Relaxed point defects in Hf2ON2 (P1)

Each is one defect in a periodic cell, named by the atoms that it adds and removes. Nearby atoms may have rearranged, and its site needn't be the most stable one. Unless it was free, the lattice is the bulk crystal's, which may come from another functional.

One interstitial Ag atom (AgHf64N64O32, charge +2, atomic moments summing to 0.8 μB), relaxed in r2SCAN:
161
Lattice="11.5707 -8.2058 -0.002 11.5831 4.0744 -7.1282 11.5758 4.1282 7.1274" pbc="T T T"
Hf 20.159 -1.693 -6.846
Hf 14.419 2.429 -6.797
Hf 16.943 0.223 -6.543
O 10.541 3.428 -5.39
N 19.407 -2.931 -5.331
Hf 19.828 1.289 -5.282
N 16.404 -1.241 -5.097
Hf 19.922 -5.037 -5.008
Hf 14.354 -0.872 -5.016
Hf 23.034 -0.882 -5.028
Hf 17.079 3.179 -5.008
O 20.804 -0.592 -4.938
Hf 14.464 5.059 -4.901
Hf 17.351 -3.117 -4.847
N 15.027 2.926 -4.835
N 17.786 1.177 -4.745
Hf 11.582 -2.128 -3.518
Hf 20.263 -2.142 -3.529
N 14.884 0.401 -3.45
N 11.976 1.868 -3.491
N 20.672 1.916 -3.461
Hf 17.395 6.066 -3.536
N 13.735 -2.156 -3.366
N 22.44 -2.213 -3.355
N 23.548 0.429 -3.449
Hf 11.055 3.804 -3.419
Hf 8.244 -0.123 -3.267
Hf 16.937 -0.127 -3.272
Hf 25.603 -0.126 -3.283
O 13.286 4.312 -3.305
Hf 14.012 -4.25 -3.214
O 16.154 -3.823 -3.159
Hf 19.808 3.942 -3.234
N 20.512 -4.219 -3.135
Hf 14.009 2.264 -3.066
N 17.624 4.018 -3.115
Hf 16.897 -5.94 -3.02
O 18.2 -1.953 -3.043
O 26.905 -1.938 -3.048
Hf 22.691 2.313 -3.041
O 20.535 -0.933 -1.764
Hf 5.408 -0.741 -1.788
Hf 14.103 -0.746 -1.792
Hf 31.438 -0.739 -1.769
Hf 22.698 -0.558 -1.786
N 9.203 1.104 -1.776
N 17.881 1.076 -1.781
N 26.534 1.055 -1.768
O 11.825 -0.967 -1.729
O 29.185 -0.983 -1.728
O 18.175 -4.844 -1.565
O 15.289 3.362 -1.586
O 23.959 3.367 -1.566
Hf 14.224 -6.979 -1.48
Hf 11.351 1.188 -1.478
Hf 19.991 1.244 -1.48
Hf 28.692 1.223 -1.479
Ag 23.525 -3.023 -1.434
Hf 8.42 -2.896 -1.358
Hf 17.105 -2.9 -1.358
Hf 26.116 -2.884 -1.357
N 7.426 -1.056 -1.399
N 16.11 -1.071 -1.404
N 24.783 -1.131 -1.422
Hf 22.903 5.297 -1.37
N 13.769 -4.936 -1.253
Hf 17.419 3.083 -1.256
Hf 26.081 3.096 -1.253
N 10.897 3.266 -1.263
N 19.559 3.281 -1.259
Hf 11.606 -5.108 -1.244
Hf 20.28 -5.11 -1.24
N 4.817 1.235 -1.165
N 13.509 1.241 -1.186
N 22.161 1.318 -1.162
Hf 8.688 0.005 0.008
Hf 17.373 -0.004 0.004
Hf 26.055 0.028 0.032
N 7.46 -4.002 0.131
N 16.138 -4 0.129
O 5.048 -1.705 0.111
O 13.723 -1.698 0.124
N 13.259 4.228 0.112
N 21.918 4.204 0.118
O 19.508 6.507 0.133
N 9.456 -2.026 0.22
N 18.146 -2.036 0.219
O 22.37 -1.484 0.159
N 23.929 6.162 0.21
Hf 17.254 -5.771 0.271
N 26.848 -2.014 0.276
Hf 11.513 -1.633 0.345
Hf 14.373 2.406 0.269
Hf 23.058 2.459 0.297
N 11.835 -3.746 0.395
N 20.571 -3.736 0.43
Hf 20.207 -1.599 0.376
Hf 28.903 -1.614 0.362
N 2.048 0.415 0.434
N 10.748 0.428 0.447
N 17.614 4.471 0.372
N 26.313 4.453 0.377
O 10.672 -6.307 0.483
N 19.421 0.429 0.451
N 28.084 0.43 0.459
O 7.776 1.922 0.473
O 16.444 1.903 0.459
O 25.136 1.901 0.474
Hf 14.039 -3.849 0.586
Hf 19.817 4.346 0.589
Hf 22.649 -3.986 0.807
Hf 16.923 -2.776 1.842
O 7.695 -0.607 1.813
O 16.368 -0.616 1.811
O 25.032 -0.624 1.826
N 4.952 1.202 1.789
N 13.621 1.204 1.783
N 22.294 1.215 1.799
Hf 22.705 5.369 1.799
Hf 25.581 -2.765 1.868
N 13.5 -5.32 2.037
N 19.273 2.891 2.031
Hf 14.187 -0.894 2.133
Hf 22.831 -0.87 2.147
N 10.547 2.806 2.126
Hf 17.222 3.266 2.111
Hf 20.056 -4.954 2.155
O 17.894 -4.647 2.17
O 23.687 3.543 2.156
O 14.974 3.564 2.152
N 12.111 -1.125 2.32
N 29.456 -1.121 2.329
Hf 11.58 0.966 2.277
Hf 20.239 1.014 2.28
N 14.873 -2.897 2.388
N 23.519 -2.919 2.397
N 20.77 -1.117 2.352
N 20.663 5.301 2.382
Hf 14.48 2.003 3.604
N 20.635 -3.671 3.705
N 17.764 -2.168 3.673
N 26.444 -2.164 3.67
N 17.76 4.539 3.682
N 7.941 1.965 3.777
N 16.623 1.973 3.751
Hf 22.685 -4.225 3.932
Hf 16.91 -0.129 3.901
N 14.724 -0.052 4.011
N 23.405 -0.036 4.034
O 10.36 0.303 3.966
O 19.039 0.313 3.976
Hf 19.785 -1.806 4.12
O 12.398 2.177 4.088
O 21.074 2.194 4.079
N 23.654 -3 5.345
O 14.721 3.155 5.389
O 21.053 -0.726 5.571
N 10.301 3.049 5.732
N 16.659 -0.812 5.867
N 19.268 -2.847 5.984
Hf 11.589 4.129 7.116

One interstitial S atom (Hf32N32O16S), loosely relaxed in r2SCAN:
81
Lattice="5.7817 -4.076 7.1268 5.7941 8.2042 0.0006 -5.789 4.1298 7.1288" pbc="T T T"
Hf 5.778 8.193 0.016
Hf 2.471 4.418 0.601
O 4.799 7.578 1.818
Hf 5.353 5.399 1.857
N 1.973 2.878 1.97
Hf -0.122 3.254 2.057
Hf 2.625 7.323 2.115
Hf 2.902 0.984 2.346
N 3.302 5.322 2.389
Hf 2.939 10.165 3.585
N -0.723 1.942 3.668
N 0.416 4.528 3.66
N 6.21 6.028 3.668
Hf 2.438 3.998 3.849
Hf 5.342 8.056 3.881
O 1.675 0.291 3.97
N 3.162 8.119 4.004
O 3.713 2.177 4.075
Hf -0.319 6.412 4.111
Hf 8.241 6.367 4.106
Hf -0.501 3.375 5.321
Hf 8.32 3.386 5.344
N 3.404 5.201 5.326
O 6.044 3.146 5.393
O 3.688 -0.726 5.543
O -2.601 2.6 5.59
Hf 5.552 5.352 5.649
O 0.831 7.487 5.571
Hf 2.583 1.253 5.707
N 1.575 3.059 5.694
Hf -0.252 9.427 5.766
Hf 5.793 -0.94 5.858
N 7.714 5.334 5.947
Hf 2.959 7.218 5.882
N 5.092 7.396 5.868
N -0.971 5.389 6.012
Hf -3.159 5.549 6.109
Hf 2.885 4.129 7.094
N 1.628 0.135 7.191
N 3.661 2.114 7.253
O -0.707 2.438 7.294
O 7.946 2.469 7.25
N -1.226 8.313 7.265
Hf 2.808 -1.63 7.366
Hf -0.062 6.579 7.439
N 0.749 10.257 7.369
N 6.069 0.415 7.483
Hf -2.99 2.387 7.547
Hf 5.712 2.511 7.461
O 4.884 -2.2 7.573
N 4.94 4.557 7.577
O 2.006 6.028 7.604
N 3.174 8.535 7.569
N -3.785 4.473 7.713
Hf 5.352 8.484 7.724
Hf 2.412 1.33 8.814
O 3.584 -0.454 8.932
O 1.911 3.507 8.913
N -0.852 5.345 8.927
N 7.85 5.354 8.906
Hf -0.299 3.238 9.241
N 4.862 7.013 9.185
Hf 2.82 7.352 9.269
O 0.553 7.675 9.322
N 6.346 3.017 9.446
Hf 5.794 5.134 9.399
N 0.405 1.241 9.503
N -2.327 3.002 9.514
N 3.465 1.969 10.579
Hf 0.014 6.13 10.736
N 3.34 8.648 10.824
N 2.173 6.074 10.899
Hf 2.431 4.022 10.996
Hf 5.434 8.14 11.006
N 0.263 4.088 11.122
O 4.579 4.389 11.08
S 3.053 0.42 11.208
O 6.594 6.267 11.214
N 0.542 1.184 12.568
N 4.547 7.187 12.854
N 2.198 3.451 12.972

One interstitial S atom (Hf32N32O16S, charge +2), loosely relaxed in r2SCAN:
81
Lattice="5.7817 -4.076 7.1268 5.7941 8.2042 0.0006 -5.789 4.1298 7.1288" pbc="T T T"
S 1.22 1.414 1.476
Hf 5.327 5.42 1.838
O 4.715 7.559 1.801
N 2.019 2.802 1.982
Hf 2.577 7.294 2.161
N 3.261 5.245 2.366
Hf 3.149 0.875 2.612
Hf 2.874 10.174 3.629
N -0.759 1.991 3.744
N 0.406 4.527 3.662
N 6.176 6.049 3.652
Hf 2.462 4.006 3.912
Hf 5.357 8.083 3.881
N 3.151 8.145 4.023
O 1.692 0.262 4.133
O 3.762 2.176 4.138
Hf -0.437 6.405 4.104
Hf 8.2 6.353 4.133
Hf 8.247 3.371 5.324
N 3.38 5.199 5.334
O -2.672 3.15 5.447
O 6.041 3.139 5.397
Hf -0.381 3.374 5.365
O 3.665 -0.69 5.527
Hf 5.511 5.353 5.634
O 0.806 7.485 5.557
N 1.63 3.059 5.732
Hf 2.616 1.198 5.833
Hf -0.233 9.391 5.754
Hf 5.768 -1.024 5.879
N 7.661 5.335 5.948
Hf 2.931 7.224 5.878
N 5.078 7.398 5.866
N -0.962 5.348 5.951
Hf 11.322 4.062 7.012
Hf 2.888 4.132 7.14
N -1.217 8.333 7.239
N 1.63 0.154 7.291
O -0.751 2.432 7.269
O 7.924 2.417 7.25
N 0.751 10.387 7.336
O 4.604 -2.216 7.423
Hf 2.669 -1.678 7.394
N 3.66 2.094 7.393
Hf -0.102 6.547 7.406
N 6.042 0.34 7.519
Hf -2.962 2.478 7.494
Hf 5.698 2.505 7.473
N 3.129 8.626 7.508
Hf 8.256 0.329 7.635
N 4.935 4.546 7.558
N -3.554 4.726 7.594
O 1.992 6.043 7.59
Hf 5.346 8.487 7.707
N -0.746 5.305 8.941
N 7.801 5.314 8.948
Hf 2.428 1.359 8.976
O 1.895 3.509 8.95
N 4.799 7.013 9.135
Hf 2.747 7.386 9.226
Hf 5.441 -0.689 9.262
O 3.386 -0.504 9.323
Hf -0.227 3.206 9.265
O 0.535 7.697 9.29
N 6.288 2.997 9.442
Hf 5.748 5.123 9.391
N 0.393 1.214 9.537
N -2.339 2.978 9.491
Hf 0.075 6.133 10.743
N 3.32 1.974 10.78
N 3.278 8.641 10.817
N 2.168 6.083 10.875
Hf 2.444 3.996 11.038
Hf 5.337 8.106 10.954
O 4.578 4.429 11.101
N 0.248 4.061 11.159
O 6.589 6.313 11.204
N 0.503 1.073 12.508
Hf 2.664 1.28 12.673
N 4.459 7.118 12.82
N 2.18 3.3 12.989

One interstitial S atom (Hf32N32O16S, charge +4), loosely relaxed in r2SCAN:
81
Lattice="5.7817 -4.076 7.1268 5.7941 8.2042 0.0006 -5.789 4.1298 7.1288" pbc="T T T"
S 1.583 2.107 0.465
Hf 2.572 4.627 0.58
Hf 5.379 5.448 1.843
O 4.761 7.593 1.825
N 2.003 2.792 1.866
Hf 2.57 7.372 2.164
N 3.287 5.309 2.377
Hf 3.041 0.917 2.476
N 0.424 4.515 3.621
Hf 2.874 10.177 3.604
N -0.747 1.982 3.713
N 6.179 6.055 3.662
Hf 2.486 4.038 3.903
Hf 5.332 8.081 3.892
O 1.68 0.301 3.991
O 3.704 2.206 4.043
N 3.134 8.166 4.025
Hf -0.413 6.414 4.097
Hf 8.189 6.37 4.101
Hf -0.335 3.348 5.335
Hf 8.264 3.412 5.307
N 3.373 5.213 5.315
O -2.669 3.106 5.431
O 6.037 3.141 5.382
O 3.663 -0.703 5.52
Hf 5.518 5.362 5.633
O 0.777 7.478 5.557
N 1.649 3.068 5.705
Hf -0.23 9.439 5.736
Hf 2.615 1.226 5.785
Hf 5.672 -1.034 5.898
N -0.963 5.307 5.924
N 7.661 5.357 5.931
Hf 2.915 7.23 5.871
N 5.065 7.399 5.867
Hf 11.38 4.098 7.07
Hf 2.889 4.154 7.111
N -1.222 8.39 7.228
N 1.636 0.172 7.253
O -0.73 2.439 7.267
O 7.939 2.515 7.252
N 0.769 10.394 7.338
Hf 2.656 -1.672 7.388
N 3.646 2.104 7.354
Hf -0.13 6.548 7.39
O 4.596 -2.227 7.537
N 6.065 0.386 7.475
Hf -2.953 2.427 7.479
Hf 5.686 2.52 7.459
N 3.133 8.626 7.497
N 4.917 4.561 7.554
O 1.96 6.053 7.573
N -3.689 4.724 7.658
Hf 5.353 8.483 7.698
Hf 2.437 1.335 8.932
N 7.782 5.345 8.941
O 1.917 3.56 8.95
N -0.784 5.293 8.957
N 4.794 7.026 9.13
Hf 5.483 -0.746 9.23
Hf 2.745 7.393 9.215
O 3.407 -0.474 9.323
Hf -0.279 3.197 9.255
O 0.512 7.686 9.282
N -2.366 3.007 9.441
N 6.291 3.012 9.437
Hf 5.728 5.141 9.387
N 0.413 1.228 9.523
Hf 0.052 6.139 10.738
N 3.288 2.014 10.801
N 3.273 8.665 10.795
Hf 2.44 4.029 10.86
N 2.17 6.089 10.854
Hf 5.333 8.119 10.955
O 4.562 4.434 11.097
N 0.361 4.032 11.207
O 6.592 6.336 11.2
N 0.509 1.087 12.485
Hf 2.725 1.084 12.519
N 4.478 7.167 12.839
N 2.29 2.945 13.492

One interstitial S atom (Hf32N32O16S, charge -1, atomic moments summing to 0.8 μB), loosely relaxed in r2SCAN:
81
Lattice="5.7817 -4.076 7.1268 5.7941 8.2042 0.0006 -5.789 4.1298 7.1288" pbc="T T T"
Hf 2.438 4.385 0.611
Hf 5.386 5.517 1.809
O 4.779 7.654 1.783
Hf -0.162 3.242 2.105
N 1.925 2.943 2.151
Hf 2.932 1.058 2.36
N 3.21 5.458 2.375
S 4.535 3.944 3.512
N 0.206 4.603 3.642
N 6.264 6.205 3.596
Hf 2.873 10.258 3.603
N -0.771 2.018 3.779
Hf 5.345 8.123 3.894
O 1.633 0.366 3.987
Hf 2.196 4.253 3.966
N 3.124 8.229 4.002
Hf 8.241 6.418 4.102
O 3.909 1.487 4.265
Hf 8.281 3.395 5.348
O -2.654 3.199 5.412
Hf -0.455 3.42 5.358
N 3.195 5.374 5.432
O 6.129 3.01 5.503
Hf 5.457 5.317 5.489
O 3.674 -0.818 5.598
O 0.779 7.551 5.58
N 1.625 3.089 5.651
Hf -3.135 5.396 5.707
Hf 2.611 1.228 5.75
N 5.076 7.401 5.829
Hf -0.279 9.489 5.761
Hf 5.809 -0.985 5.878
N 7.623 5.354 5.94
Hf 2.912 7.341 5.883
N -0.972 5.417 5.981
Hf 5.801 -4.034 7.126
Hf 2.871 4.181 7.14
O -0.725 2.498 7.246
N 1.657 0.112 7.259
O 7.956 2.447 7.291
N -1.256 8.411 7.264
N 0.805 10.362 7.293
Hf 2.745 -1.637 7.362
N 3.628 2.117 7.359
Hf -0.065 6.654 7.435
N 6.041 0.387 7.526
Hf 5.689 2.5 7.481
Hf -2.953 2.557 7.503
N 4.918 4.57 7.515
N 3.22 8.67 7.513
O 4.866 -2.156 7.614
N -3.73 4.616 7.621
O 1.997 6.055 7.662
Hf 5.365 8.472 7.7
O 1.898 3.534 8.932
N -0.782 5.373 8.919
N 7.787 5.385 8.916
Hf 2.447 1.352 8.963
O 0.798 7.886 8.986
N 4.853 7.05 9.135
Hf -0.276 3.233 9.246
Hf 8.349 3.357 9.238
Hf 2.76 7.412 9.218
O 3.401 -0.502 9.286
Hf 5.738 5.162 9.349
N 0.399 1.245 9.499
N -2.349 3.054 9.467
N 6.293 3.054 9.46
N 3.262 1.995 10.81
Hf 0.05 6.008 10.762
N 3.299 8.68 10.826
N 2.175 6.099 10.872
Hf 2.446 3.992 11.039
Hf 5.345 8.156 10.986
N 0.312 3.966 11.133
O 4.565 4.476 11.078
O 6.592 6.356 11.21
Hf 5.264 2.39 11.253
N 0.521 1.148 12.476
N 4.512 7.233 12.866
N 2.197 3.353 13.033

One interstitial S atom (Hf32N32O16S, charge +1, atomic moments summing to 0.8 μB), loosely relaxed in r2SCAN:
81
Lattice="5.7817 -4.076 7.1268 5.7941 8.2042 0.0006 -5.789 4.1298 7.1288" pbc="T T T"
Hf 5.783 8.166 0.021
Hf 2.473 4.431 0.604
O 4.802 7.578 1.815
Hf 5.354 5.398 1.855
N 1.973 2.873 1.96
Hf -0.123 3.253 2.062
Hf 2.624 7.327 2.116
Hf 2.903 0.976 2.369
N 3.304 5.321 2.388
Hf 2.932 10.159 3.603
N -0.733 1.963 3.687
N 0.4 4.517 3.671
N 6.21 6.03 3.662
Hf 2.447 3.998 3.845
Hf 5.349 8.058 3.882
O 1.673 0.291 3.978
N 3.164 8.128 4.004
O 3.715 2.183 4.072
Hf -0.311 6.415 4.118
Hf 8.243 6.362 4.106
Hf -0.437 3.348 5.349
Hf 8.317 3.389 5.346
N 3.406 5.195 5.323
O 6.046 3.146 5.386
O 3.699 -0.73 5.537
O -2.582 2.67 5.577
Hf 5.556 5.347 5.643
O 0.83 7.472 5.561
Hf 2.608 1.238 5.701
N 1.595 3.047 5.698
Hf -0.257 9.426 5.761
Hf 5.807 -0.93 5.857
Hf 2.963 7.211 5.874
N 5.094 7.393 5.86
N 7.717 5.335 5.951
N -0.975 5.365 5.987
Hf -3.102 5.587 6.219
Hf 2.901 4.13 7.098
N 1.642 0.123 7.183
N 3.668 2.108 7.254
O -0.7 2.429 7.297
O 7.944 2.469 7.251
N -1.228 8.298 7.258
Hf 2.816 -1.645 7.372
Hf -0.053 6.574 7.441
N 0.755 10.25 7.363
O 4.892 -2.2 7.546
N 6.06 0.412 7.484
Hf -2.981 2.392 7.539
Hf 5.717 2.513 7.455
N 4.946 4.556 7.574
O 2.009 6.026 7.599
N 3.178 8.537 7.555
N -3.8 4.464 7.748
Hf 5.352 8.475 7.712
Hf 2.4 1.322 8.77
O 1.919 3.505 8.917
N -0.857 5.342 8.914
N 7.85 5.345 8.908
O 3.549 -0.482 9.019
Hf -0.296 3.232 9.243
N 4.855 7.009 9.181
Hf 2.813 7.357 9.257
O 0.553 7.67 9.308
N 6.341 3.007 9.448
Hf 5.797 5.129 9.392
N 0.394 1.235 9.487
N -2.325 2.998 9.513
N 3.446 1.961 10.566
Hf 0.013 6.138 10.73
N 3.335 8.645 10.819
N 2.172 6.08 10.893
Hf 2.428 4.051 10.991
Hf 5.412 8.127 10.983
N 0.265 4.094 11.121
O 4.583 4.385 11.08
S 2.813 0.571 11.217
O 6.601 6.279 11.215
N 0.589 1.164 12.56
N 4.546 7.187 12.849
N 2.203 3.455 12.971

One interstitial S atom (Hf32N32O16S, charge +3, atomic moments summing to 0.8 μB), loosely relaxed in r2SCAN:
81
Lattice="5.7817 -4.076 7.1268 5.7941 8.2042 0.0006 -5.789 4.1298 7.1288" pbc="T T T"
S 1.201 1.408 1.461
Hf 5.325 5.413 1.841
O 4.708 7.55 1.803
N 1.941 2.752 1.978
Hf 2.573 7.294 2.166
N 3.251 5.228 2.362
Hf 3.207 0.889 2.607
Hf 2.866 10.169 3.631
N -0.763 2 3.745
N 0.413 4.537 3.677
N 6.178 6.053 3.652
Hf 2.468 4.023 3.939
Hf 5.347 8.081 3.889
N 3.147 8.141 4.025
O 1.699 0.28 4.082
O 3.756 2.205 4.121
Hf -0.432 6.414 4.108
Hf 8.202 6.361 4.124
Hf 8.249 3.381 5.318
N 3.386 5.2 5.338
O 6.046 3.143 5.393
Hf -0.381 3.37 5.379
O 3.663 -0.692 5.528
O -2.679 3.146 5.461
Hf 5.524 5.356 5.637
O 0.806 7.48 5.56
N 1.632 3.059 5.741
Hf -0.239 9.382 5.743
Hf 2.614 1.2 5.827
Hf 5.773 -1.02 5.881
N 7.672 5.344 5.946
Hf 2.934 7.22 5.878
N 5.079 7.399 5.865
N -0.973 5.348 5.96
Hf 11.293 4.034 7.01
Hf 2.894 4.132 7.148
O 7.931 2.414 7.243
N -1.22 8.329 7.238
N 1.633 0.149 7.286
O -0.744 2.421 7.269
N 0.743 10.383 7.329
Hf 2.686 -1.672 7.392
N 3.661 2.089 7.387
Hf -0.09 6.557 7.398
O 4.652 -2.19 7.459
N 6.053 0.341 7.534
Hf -2.964 2.437 7.476
Hf 5.701 2.502 7.471
N 3.129 8.619 7.504
Hf 8.258 0.354 7.626
N 4.938 4.543 7.556
N -3.606 4.714 7.642
O 1.997 6.043 7.59
Hf 5.35 8.479 7.707
N -0.74 5.309 8.937
N 7.807 5.312 8.941
Hf 2.425 1.358 8.97
O 1.903 3.508 8.957
N 4.805 7.012 9.136
Hf 2.756 7.381 9.227
Hf 5.405 -0.648 9.292
O 3.363 -0.5 9.33
Hf -0.214 3.199 9.257
O 0.539 7.694 9.287
N 6.284 2.994 9.441
Hf 5.752 5.122 9.388
N 0.396 1.218 9.537
N -2.343 2.996 9.463
Hf 0.089 6.144 10.748
N 3.314 1.962 10.79
N 3.282 8.652 10.809
N 2.172 6.087 10.874
Hf 2.441 4.001 11.04
Hf 5.342 8.107 10.95
O 4.573 4.423 11.097
N 0.245 4.066 11.157
O 6.586 6.31 11.203
N 0.509 1.061 12.529
Hf 2.678 1.286 12.653
N 4.453 7.108 12.809
N 2.178 3.295 12.992

One interstitial S atom (Hf64N64O32S, charge -2), relaxed in r2SCAN:
161
Lattice="11.5707 -8.2058 -0.002 11.5831 4.0744 -7.1282 11.5758 4.1282 7.1274" pbc="T T T"
Hf 20.152 -1.683 -6.866
Hf 14.399 2.427 -6.789
Hf 16.94 0.218 -6.542
N 19.346 -2.835 -5.331
Hf 11.072 1.317 -5.276
Hf 19.812 1.296 -5.287
O 10.548 3.5 -5.342
N 16.425 -1.216 -5.107
Hf 19.923 -4.902 -5.046
Hf 14.322 -0.872 -5.041
Hf 23.021 -0.872 -5.011
O 20.804 -0.553 -4.97
Hf 17.063 3.189 -5
Hf 17.323 -3.095 -4.862
Hf 14.459 5.079 -4.859
N 15.002 2.949 -4.814
N 17.763 1.196 -4.737
Hf 20.243 -2.07 -3.521
S 10.473 -0.277 -3.501
N 20.657 1.914 -3.456
N 12.036 2.088 -3.534
Hf 17.366 6.079 -3.525
N 13.759 -2.211 -3.415
N 22.4 -2.12 -3.355
N 14.853 0.386 -3.438
N 23.554 0.42 -3.438
Hf 16.908 -0.119 -3.265
Hf 25.606 -0.137 -3.261
Hf 8.101 0.182 -3.28
Hf 14.042 -4.329 -3.226
Hf 22.693 -4.213 -3.244
O 16.142 -3.818 -3.153
Hf 19.795 3.944 -3.226
O 13.277 4.443 -3.161
N 20.485 -4.106 -3.141
N 17.604 4.023 -3.113
Hf 16.861 -5.914 -3.026
O 18.166 -1.927 -3.026
O 26.865 -1.945 -3.048
Hf 14.006 2.268 -3.048
Hf 22.682 2.273 -3.008
O 29.148 -0.978 -1.751
Hf 14.066 -0.776 -1.776
Hf 22.763 -0.717 -1.778
N 17.879 1.077 -1.774
N 26.557 1.066 -1.794
O 20.494 -0.952 -1.717
N 8.988 1.255 -1.699
O 18.129 -4.82 -1.564
O 12.002 -1.284 -1.554
Hf 11.244 1.202 -1.617
O 15.254 3.331 -1.576
O 23.942 3.373 -1.555
Hf 14.222 -7.004 -1.46
N 7.448 -1.05 -1.51
Hf 28.69 1.215 -1.487
Hf 8.391 -2.911 -1.38
Hf 17.087 -2.88 -1.351
Hf 25.771 -2.91 -1.377
N 16.09 -1.06 -1.39
N 24.77 -1.084 -1.405
Hf 20.018 1.246 -1.444
Hf 22.87 5.304 -1.358
Hf 20.245 -4.999 -1.261
Hf 17.391 3.09 -1.255
Hf 26.089 3.09 -1.254
N 10.848 3.282 -1.297
N 19.541 3.283 -1.261
Hf 11.607 -5.175 -1.234
N 13.79 -4.965 -1.229
N 4.823 1.23 -1.159
N 13.42 1.205 -1.202
N 22.182 1.249 -1.153
Hf 8.649 0.031 -0.009
Hf 17.374 0.007 0.01
Hf 26.047 -0.007 -0.014
Hf 23.162 8.184 -0.003
N 7.445 -4.021 0.142
N 16.127 -3.987 0.133
O 5.064 -1.659 0.116
O 22.396 -1.707 0.116
N 13.23 4.18 0.101
N 21.87 4.231 0.134
O 19.44 6.556 0.071
N 26.809 -2.057 0.209
N 9.403 -2.021 0.228
N 18.135 -2.023 0.224
O 13.8 -1.717 0.196
Hf 14.324 2.404 0.24
N 23.929 6.182 0.179
Hf 17.243 -5.761 0.284
Hf 23.084 2.488 0.311
N 26.368 4.477 0.336
N 11.832 -3.765 0.388
N 20.51 -3.706 0.416
Hf 11.472 -1.679 0.365
Hf 20.185 -1.59 0.372
Hf 28.851 -1.621 0.352
N 10.71 0.415 0.374
N 28.08 0.421 0.446
O 25.178 1.873 0.437
N 17.608 4.447 0.393
O 10.68 -6.316 0.497
N 2.05 0.424 0.452
N 19.412 0.45 0.484
O 7.724 1.935 0.54
O 16.425 1.891 0.458
Hf 14.032 -3.853 0.597
Hf 22.697 -3.88 0.568
Hf 19.786 4.39 0.601
Hf 25.602 -2.819 1.82
O 25.06 -0.654 1.789
O 7.669 -0.591 1.806
O 16.357 -0.618 1.817
N 4.921 1.212 1.792
N 13.597 1.184 1.774
N 22.395 1.2 1.805
O 23.969 3.761 1.763
Hf 16.906 -2.78 1.851
N 13.488 -5.323 2.039
N 10.579 2.867 2.012
Hf 20.103 -4.95 2.102
Hf 14.151 -0.913 2.138
Hf 22.878 -0.947 2.11
N 19.315 2.91 2.12
Hf 17.226 3.21 2.102
O 17.863 -4.642 2.181
Hf 11.543 0.983 2.217
O 14.974 3.521 2.151
N 12.084 -1.119 2.336
N 20.801 -1.114 2.335
N 29.435 -1.088 2.325
N 20.458 5.491 2.28
N 14.875 -2.913 2.411
N 23.558 -2.948 2.361
Hf 20.308 1.023 2.355
Hf 14.453 1.983 3.592
N 17.605 4.556 3.629
N 20.65 -3.67 3.677
N 17.764 -2.185 3.666
N 26.434 -2.189 3.661
Hf 23.219 1.772 3.696
N 7.927 1.966 3.761
N 16.607 1.953 3.756
Hf 22.698 -4.229 3.853
Hf 16.901 -0.153 3.895
O 10.344 0.308 3.948
N 23.478 -0.271 4.004
N 14.705 -0.053 4.018
O 18.974 0.27 3.969
Hf 19.799 -1.821 4.113
O 12.373 2.176 4.057
O 21.256 1.375 4.248
Hf 19.843 -4.817 5.33
N 23.668 -3.042 5.34
Hf 16.964 3.371 5.324
O 14.711 3.141 5.39
O 21.049 -0.861 5.597
N 10.285 3.053 5.719
N 16.667 -0.821 5.861
N 19.253 -2.865 5.976

One interstitial F atom (FHf32N32O16, charge +3), loosely relaxed in r2SCAN:
81
Lattice="5.7817 -4.076 7.1268 5.7941 8.2042 0.0006 -5.789 4.1298 7.1288" pbc="T T T"
N 2.426 2.737 1.506
Hf 5.386 5.398 1.83
O 4.774 7.545 1.828
N 1.402 2.173 1.987
Hf 2.603 7.298 2.146
N 3.29 5.2 2.315
Hf 3.032 0.896 2.443
N 0.487 4.488 3.641
Hf 2.897 10.152 3.626
N 6.21 6.017 3.655
N -0.77 1.976 3.764
Hf 2.532 4.04 3.942
Hf 5.364 8.066 3.893
O 1.716 0.231 4.032
O 3.698 2.159 3.996
N 3.163 8.115 4.018
Hf 8.236 6.35 4.093
Hf -0.37 6.384 4.083
Hf -0.338 3.336 5.346
Hf 8.275 3.384 5.294
N 3.415 5.176 5.326
O -2.651 3.128 5.439
O 6.045 3.122 5.362
O 0.84 7.457 5.536
O 3.722 -0.75 5.55
Hf 5.574 5.331 5.631
N 1.677 3.025 5.721
Hf -0.175 9.399 5.724
Hf 2.648 1.171 5.779
Hf 5.858 -1.032 5.892
N -0.946 5.326 5.936
N 7.713 5.337 5.936
Hf 2.956 7.185 5.867
N 5.103 7.367 5.858
Hf 2.916 4.092 7.141
Hf 11.373 4.056 7.058
N 1.671 0.109 7.247
O -0.702 2.369 7.24
O 7.947 2.499 7.223
N -1.133 8.35 7.206
N 0.808 10.412 7.328
Hf 2.764 -1.687 7.382
N 3.691 2.05 7.352
Hf -2.889 2.347 7.435
Hf -0.072 6.527 7.4
N 6.141 0.345 7.518
Hf 8.362 0.452 7.477
Hf 5.73 2.485 7.458
F -3.482 4.543 7.548
N 3.165 8.558 7.492
O 4.811 -2.179 7.579
N 4.956 4.523 7.552
O 2.011 6.008 7.577
Hf 5.396 8.435 7.697
Hf 2.439 1.33 8.943
O 1.925 3.472 8.932
N -0.728 5.259 8.912
N 7.846 5.283 8.917
N 4.838 6.988 9.144
Hf 5.412 -0.703 9.228
Hf 2.786 7.339 9.229
O 3.351 -0.551 9.298
Hf -0.25 3.201 9.257
O 0.561 7.666 9.271
N -2.361 2.978 9.397
N 6.322 2.974 9.429
Hf 5.786 5.105 9.373
N 0.424 1.19 9.526
Hf 0.063 6.09 10.706
N 3.361 1.919 10.756
N 3.32 8.633 10.791
N 2.182 6.062 10.864
Hf 2.475 3.989 10.981
Hf 5.382 8.103 10.953
N 0.282 4.029 11.147
O 4.615 4.409 11.085
O 6.616 6.31 11.187
N 0.581 1.047 12.569
Hf 2.746 1.275 12.599
N 2.252 3.286 12.941
N 4.495 7.138 12.852
